Relaxed surfaces of Li2SrAl2Sn2 (R-3m)

Miller indices refer to the conventional cell with roughly a = 4.6 Å, c = 26.3 Å. A slab's termination, or an adsorbate's site, needn't be the most stable one. Unless it was free, the lattice is the bulk crystal's, which may come from another functional.

A (10-14) slab (8 Al, 8 Li, 8 Sn and 4 Sr atoms), relaxed in r2SCAN:
28
Lattice="4.5632 0 0 0 10.3869 0 0 0 28.4459" pbc="T T F"
Li 0 9.019 7.724
Al 2.282 0.093 8.787
Sn 0 1.611 9.104
Sn 0 6.586 9.058
Sr 2.282 4.183 9.188
Al 2.282 7.934 9.591
Li 0 9.422 10.513
Li 2.282 1.049 11.297
Al 0 2.36 11.839
Sn 2.282 8.882 12.436
Sn 2.282 3.833 12.549
Sr 0 6.333 12.487
Al 0 10.366 13.138
Li 2.282 1.328 13.973
Li 0 3.045 14.473
Al 2.282 4.393 15.308
Sn 0 0.54 15.897
Sn 0 5.878 16.01
Sr 2.282 8.427 15.959
Al 2.282 2.013 16.607
Li 0 3.324 17.149
Li 2.282 5.338 17.933
Al 0 6.826 18.855
Sr 0 0.19 19.258
Sn 2.282 2.762 19.342
Sn 2.282 8.174 19.388
Al 0 4.28 19.659
Li 2.282 5.741 20.722

A (0001) slab (8 Al, 8 Li, 8 Sn and 4 Sr atoms), relaxed in r2SCAN:
28
Lattice="4.5632 0 0 0 7.9037 0 0 0 33.3024" pbc="T T F"
Sr 0 0.044 8.041
Sn 0 2.694 9.773
Sn 2.282 6.54 9.81
Al 2.282 1.321 10.804
Al 0 5.27 10.779
Li 2.282 3.923 11.546
Li 0 0.033 11.675
Li 0 2.633 12.678
Li 2.282 6.59 12.704
Al 2.282 1.302 13.501
Al 0 5.285 13.496
Sn 2.282 3.954 14.455
Sn 0 7.901 14.525
Sr 0 2.646 16.64
Sr 2.282 6.575 16.662
Sn 2.282 1.32 18.777
Sn 0 5.267 18.847
Al 0 0.016 19.801
Al 2.282 3.936 19.806
Li 0 2.631 20.598
Li 2.282 6.588 20.625
Li 2.282 1.284 21.628
Li 0 5.298 21.757
Al 2.282 3.951 22.523
Al 0 7.9 22.498
Sn 0 2.681 23.492
Sn 2.282 6.527 23.529
Sr 2.282 1.273 25.261

A (10-17) slab (8 Al, 8 Li, 8 Sn and 4 Sr atoms), relaxed in r2SCAN:
28
Lattice="4.5632 0 0 -2.2816 12.8511 0 0 0 24.9156" pbc="T T F"
Sn 2.282 1.083 7.519
Li 2.282 3.959 8.241
Li 0 6.026 8.284
Sr 2.282 11.474 8.302
Al 0 2.123 8.443
Al 2.282 7.437 8.651
Sn 0 9.005 8.873
Sn 0 4.014 10.414
Al 2.282 5.584 10.614
Li 0 7.125 11.011
Sr 2.282 1.458 11.127
Li 2.282 8.79 11.086
Al 0 10.296 11.458
Sn 2.282 11.873 11.746
Sn 2.282 6.831 13.17
Al 0 8.408 13.458
Sr 0 4.396 13.789
Li 2.282 9.914 13.83
Li 0 11.579 13.904
Al 0 0.269 14.302
Sn 2.282 1.839 14.501
Sn 0 9.699 16.043
Al 2.282 11.268 16.265
Al 2.282 3.731 16.472
Sr 2.282 7.231 16.614
Li 0 12.679 16.632
Li 0 1.895 16.675
Sn 0 4.771 17.397

A (11-26) slab (12 Al, 12 Li, 12 Sn and 6 Sr atoms), relaxed in r2SCAN:
42
Lattice="7.9037 0 0 2.6346 10.0472 0 0 0 27.6712" pbc="T T F"
Sn 5.209 7.98 7.738
Li 2.625 9.47 8.215
Al 7.562 9.005 8.526
Li 2.644 0.686 8.706
Sr 6.562 5.029 8.848
Al 5.331 1.549 9.325
Sn 9.191 6.949 9.621
Sn 8.028 1.926 9.704
Al 3.906 7.688 10.102
Sr 2.653 3.877 10.738
Li 6.367 8.312 10.752
Li 9.212 9.551 10.921
Al 1.344 0.129 11.415
Sn 3.995 0.851 11.789
Sn 5.213 5.82 11.821
Al 7.92 6.578 12.108
Li 2.615 7.374 12.513
Sr 6.608 2.789 12.755
Li 5.204 8.382 13.162
Al 7.928 9.014 13.406
Sn 1.311 4.73 13.767
Sn 2.641 9.868 13.904
Al 3.928 5.585 14.265
Li 6.651 6.216 14.509
Sr 2.613 1.762 14.916
Li 9.241 7.224 15.158
Al 3.936 8.02 15.564
Sn 5.226 3.7 15.882
Sn 6.643 8.778 15.85
Al 7.877 4.421 16.256
Li 2.644 5.047 16.75
Sr 6.568 0.674 16.933
Li 5.488 6.286 16.919
Al 7.95 6.91 17.569
Sn 1.193 2.625 17.967
Sn 2.664 7.649 18.051
Al 3.89 3.002 18.346
Sr 5.294 9.57 18.823
Li 6.576 3.865 18.965
Al 4.293 5.593 19.145
Li 9.23 5.128 19.456
Sn 6.647 6.618 19.933
